Relaxed surfaces of Ba4IN2 (R-3m)

Miller indices refer to the conventional cell with roughly a = 4.1 Å, c = 47.7 Å. A slab's termination, or an adsorbate's site, needn't be the most stable one. Unless it was free, the lattice is the bulk crystal's, which may come from another functional.

A (0001) slab (4 Ba, 1 I and 2 N atoms), relaxed in r2SCAN+rVV10:
7
Lattice="4.087 0 0 -2.0435 3.5395 0 0 0 27.1213" pbc="T T F"
Ba 0 0 7.919
N 0 2.36 9.327
Ba 2.044 1.18 10.85
I 0 0 13.561
Ba 0 2.36 16.271
N 2.044 1.18 17.795
Ba 0 0 19.202

A (10-14) slab (16 Ba, 4 I and 8 N atoms), relaxed in r2SCAN+rVV10:
28
Lattice="4.087 0 0 0 16.6266 0 0 0 29.5561" pbc="T T F"
Ba 0 7.096 8.355
N 2.044 8.487 9.233
I 2.044 13.409 9.257
Ba 0 10.412 9.495
Ba 0 16.43 9.972
N 2.044 1.204 10.996
Ba 0 3.051 11.301
Ba 2.044 8.084 11.742
N 0 9.972 12.124
Ba 2.044 11.646 12.75
I 0 14.575 12.892
Ba 2.044 0.772 13.522
N 0 2.647 14.064
Ba 2.044 4.301 14.634
Ba 0 9.312 14.922
N 2.044 10.966 15.492
Ba 0 12.84 16.034
I 2.044 15.664 16.664
Ba 0 1.967 16.806
N 2.044 3.641 17.433
Ba 0 5.529 17.814
Ba 2.044 10.561 18.256
N 0 12.409 18.56
Ba 2.044 13.809 19.584
Ba 2.044 3.201 20.061
I 0 0.203 20.299
N 0 5.126 20.323
Ba 2.044 6.516 21.201

A (1 0 -1 10) slab (16 Ba, 4 I and 8 N atoms), relaxed in r2SCAN+rVV10:
28
Lattice="4.087 0 0 0 19.8336 0 0 0 25.6862" pbc="T T F"
Ba 0 8.12 7.922
I 2.044 4.944 8.121
Ba 0 11.659 8.251
N 2.044 9.793 8.443
Ba 0 2.035 9.145
Ba 0 18.331 9.05
N 2.044 0.161 9.485
N 0 12.062 10.89
Ba 2.044 10.124 11.007
Ba 2.044 13.853 11.046
I 0 7.184 11.224
N 0 2.487 11.823
Ba 2.044 4.253 11.851
Ba 2.044 0.514 11.995
Ba 0 15.993 13.692
Ba 0 12.254 13.835
N 2.044 14.02 13.863
I 2.044 9.322 14.462
Ba 0 2.654 14.64
Ba 0 6.382 14.68
N 2.044 4.445 14.797
N 0 16.346 16.201
Ba 2.044 14.471 16.541
Ba 2.044 18.009 16.636
N 0 6.713 17.243
Ba 2.044 4.847 17.435
I 0 11.563 17.565
Ba 2.044 8.386 17.764

A (10-17) slab (16 Ba, 4 I and 8 N atoms), relaxed in r2SCAN+rVV10:
28
Lattice="4.087 0 0 -2.0435 17.9549 0 0 0 26.3066" pbc="T T F"
I 2.044 8.053 7.996
Ba 0 1.614 8.082
Ba 0 11.168 8.236
N 2.044 3.17 8.729
Ba 0 5.091 8.657
N 2.044 12.736 8.984
Ba 0 14.626 9.021
Ba 2.044 3.174 11.251
N 0 5.119 11.341
I 0 9.8 11.399
Ba 2.044 12.714 11.555
Ba 2.044 6.852 11.679
N 0 14.645 11.744
Ba 2.044 16.379 12.09
Ba 0 4.878 14.217
N 2.044 6.612 14.563
Ba 0 14.405 14.627
Ba 0 8.543 14.752
I 2.044 11.457 14.908
N 2.044 16.138 14.966
Ba 2.044 0.128 15.055
Ba 2.044 6.631 17.286
N 0 8.521 17.323
N 2.044 0.132 17.577
Ba 2.044 16.167 17.649
Ba 2.044 10.089 18.07
Ba 0 1.688 18.224
I 0 13.204 18.311

A (11-29) slab (24 Ba, 6 I and 12 N atoms), relaxed in r2SCAN+rVV10 with the first 16 atoms held:
42
Lattice="7.079 0 0 -1.1798 17.0808 0 0 0 27.1921" pbc="T T F"
Ba 0 7.932 11.663
Ba 1.18 13.761 11.715
N 3.539 15.131 12.242
Ba 5.899 4.463 12.518
I 2.36 10.48 12.642
Ba 5.899 16.497 12.767
N 1.18 5.828 13.043
Ba 3.539 7.199 13.57
Ba 4.719 13.028 13.622
N 0 14.398 14.149
Ba 2.36 3.729 14.425
I 5.899 9.746 14.55
Ba 2.36 15.763 14.674
N 4.719 5.095 14.951
Ba 0 6.465 15.477
Ba 1.18 12.294 15.529
Ba 1.439 15.84 8.005
I 2.162 12.451 8.254
Ba 6.195 6.184 8.767
Ba 6.655 0.906 8.999
N 3.484 16.558 9.083
Ba 2.878 8.988 9.363
N 1.273 7.185 9.62
Ba 4.741 14.473 9.849
N -0.026 16.022 10.287
I 5.837 11.11 10.446
Ba 2.516 5.208 10.566
N 4.884 6.389 11.081
Ba 3.47 0.215 11.165
Ba 5.968 2.93 16.027
N 3.375 13.837 16.111
Ba 5.743 15.018 16.626
I 2.422 9.116 16.747
N 1.206 4.204 16.905
Ba 3.518 5.753 17.343
N -0.094 13.041 17.572
Ba 5.381 11.238 17.829
N 4.775 3.668 18.109
Ba 2.783 2.24 18.193
Ba 2.064 14.042 18.425
I 6.097 7.775 18.938
Ba -0.26 4.386 19.187

A (11-29) slab (24 Ba, 6 I and 12 N atoms), relaxed in r2SCAN+rVV10 with the first 18 atoms held:
42
Lattice="7.079 0 0 -1.1798 17.0808 0 0 0 29.4002" pbc="T T F"
N 4.719 5.095 12.24
Ba 0 6.465 12.767
Ba 1.18 12.294 12.819
N 3.539 13.664 13.346
Ba 5.899 2.996 13.622
I 2.36 9.013 13.746
Ba 5.899 15.03 13.871
N 1.18 4.362 14.147
Ba 3.539 5.732 14.674
Ba 4.719 11.561 14.726
N 0 12.931 15.253
Ba 2.36 2.262 15.529
I 5.899 8.279 15.654
Ba 2.36 14.296 15.778
N 4.719 3.628 16.055
Ba 0 4.998 16.581
Ba 1.18 10.827 16.634
N 3.539 12.197 17.16
Ba 2.8 5.473 7.88
Ba -0.23 7.825 8.786
N 4.818 6.337 8.951
I 2.368 10.686 9.448
Ba 6.02 4.4 9.874
N 1.233 5.958 10.116
Ba 3.476 7.412 10.83
Ba 4.774 13.219 10.952
Ba 1.598 15.774 11.37
Ba 2.471 3.881 11.646
I 5.928 9.864 11.602
N -0.137 14.204 11.782
N 1.317 3.088 17.618
I 2.331 7.428 17.798
Ba 5.788 13.411 17.754
Ba 6.661 1.518 18.03
Ba 3.485 4.073 18.448
Ba 4.783 9.88 18.57
N -0.054 11.334 19.284
Ba 2.239 12.892 19.527
I 5.891 6.606 19.952
N 3.441 10.955 20.45
Ba 1.41 9.467 20.614
Ba 5.459 11.819 21.52

A (11-29) slab (36 Ba, 9 I and 18 N atoms), relaxed in r2SCAN+rVV10 with the first 19 atoms held:
63
Lattice="7.079 0 0 -1.1798 17.0808 0 0 0 35.1223" pbc="T T F"
N 0 12.931 15.253
Ba 2.36 2.262 15.529
I 5.899 8.279 15.654
Ba 2.36 14.296 15.778
N 4.719 3.628 16.055
Ba 0 4.998 16.581
Ba 1.18 10.827 16.634
N 3.539 12.197 17.16
Ba 5.899 1.529 17.437
I 2.36 7.546 17.561
Ba 5.899 13.563 17.685
N 1.18 2.895 17.962
Ba 3.539 4.265 18.489
Ba 4.719 10.094 18.541
N 0 11.464 19.068
Ba 2.36 0.796 19.344
I 5.899 6.813 19.469
Ba 2.36 12.829 19.593
N 4.719 2.161 19.869
Ba 2.335 5.382 8.022
Ba 6.285 7.834 8.61
N 4.306 6.426 9.092
I 2.176 11.239 9.265
Ba 5.663 4.475 9.957
N 0.781 6.223 10.063
Ba 2.821 7.975 10.471
Ba 0.812 16.308 11.016
Ba 4.592 13.432 11.079
I 5.794 9.968 11.424
Ba 2.339 4.147 11.782
N -0.334 14.489 11.89
N 4.786 4.876 12.503
Ba -0.374 6.661 12.604
Ba 1.17 12.509 12.731
N 3.626 13.449 13.489
Ba 5.931 2.951 13.688
I 2.266 9.044 13.684
Ba 5.704 15.07 14.111
N 1.228 4.353 14.168
Ba 3.511 5.754 14.713
Ba 4.761 11.503 14.683
Ba -0.042 3.589 20.439
Ba 1.209 9.338 20.409
Ba 6.095 0.022 21.011
N 3.491 10.739 20.954
I 2.454 6.048 21.438
Ba 5.867 12.14 21.434
N 1.093 1.643 21.633
Ba 3.549 2.583 22.392
Ba 5.093 8.431 22.518
N -0.067 10.216 22.619
N 5.054 0.603 23.232
Ba 2.381 10.945 23.34
I 6.004 5.124 23.699
Ba 0.128 1.66 24.044
Ba 2.727 15.864 24.106
Ba 1.899 7.117 24.651
N 3.938 8.869 25.06
Ba 6.135 10.617 25.165
I 2.544 3.853 25.857
N 0.414 8.666 26.031
Ba 5.514 7.258 26.512
Ba 2.384 9.71 27.1

A (11-26) slab (24 Ba, 6 I and 12 N atoms), relaxed in r2SCAN+rVV10 with the first 16 atoms held:
42
Lattice="7.079 0 0 2.3597 16.4583 0 0 0 27.1033" pbc="T T F"
Ba 3.539 4.976 11.285
I 2.36 15.443 11.859
Ba 5.899 9.453 12.433
Ba 2.36 1.629 12.537
N 8.259 10.87 12.796
N 4.719 3.051 12.901
Ba 3.539 12.292 13.161
Ba 7.079 4.468 13.265
I 5.899 14.936 13.839
Ba 2.36 8.945 14.412
Ba 5.899 1.122 14.516
N 4.719 10.362 14.776
N 1.18 2.544 14.881
Ba 7.079 11.784 15.14
Ba 3.539 3.961 15.244
I 2.36 14.428 15.818
I 6.821 1.403 7.117
Ba 2.795 2.656 8.54
Ba 2.062 14.139 8.52
Ba 5.92 10.98 8.564
Ba 6.77 4.999 8.815
N 8.056 12.145 9.231
I 5.835 15.712 9.279
N 4.757 3.931 9.459
Ba 2.365 10.246 10.347
Ba 6.014 2.023 10.575
N 1.282 3.386 10.73
N 4.833 11.19 10.93
Ba 6.871 12.884 11.359
Ba 5.989 8.35 16.121
Ba 2.441 0.549 16.472
N 8.281 9.806 16.815
N 4.74 1.961 17.033
Ba 7.025 3.58 17.13
Ba 3.547 11.295 17.059
N 4.805 9.35 18.099
N 1.146 1.744 18.285
Ba 2.83 7.943 18.398
I 6.085 13.709 18.361
Ba 6.181 0.317 18.556
Ba 6.85 10.285 19.035
Ba 3.168 2.761 19.227

A (11-26) slab (24 Ba, 6 I and 12 N atoms), relaxed in r2SCAN+rVV10 with the first 18 atoms held:
42
Lattice="7.079 0 0 2.3597 16.4583 0 0 0 28.509" pbc="T T F"
Ba 8.259 15.55 11.963
N 4.719 8.333 12.222
N 1.18 0.514 12.328
Ba 7.079 9.754 12.587
Ba 3.539 1.931 12.691
I 2.36 12.399 13.265
Ba 5.899 6.408 13.839
Ba 4.719 15.043 13.943
N 1.18 7.825 14.202
N 4.719 0.006 14.307
Ba 3.539 9.247 14.566
Ba 7.079 1.424 14.67
I 5.899 11.891 15.244
Ba 2.36 5.9 15.818
Ba 8.259 14.535 15.922
N 4.719 7.318 16.181
N 3.539 15.957 16.287
Ba 7.079 8.739 16.546
Ba 2.809 8.149 7.867
Ba 6.858 10.625 8.472
N 4.82 9.185 8.8
I 2.38 13.577 8.796
Ba 6.025 7.371 9.973
N 8.337 8.933 10.006
Ba 4.83 16.249 9.987
Ba 6.452 2.372 10.332
Ba 3.478 10.465 10.549
N 4.61 0.882 10.744
I 5.937 12.989 11.026
Ba 2.475 7.034 11.764
Ba 3.424 0.798 16.745
I 2.321 11.301 17.482
N 1.289 6.95 17.765
Ba 4.781 13.824 17.96
Ba 6.526 5.459 18.177
Ba 6.953 0.46 18.536
Ba 3.428 8.041 18.522
N 7.001 15.357 18.503
I 5.879 10.713 19.713
N 3.439 15.105 19.709
Ba 8.48 13.664 20.037
Ba 5.45 16.14 20.642
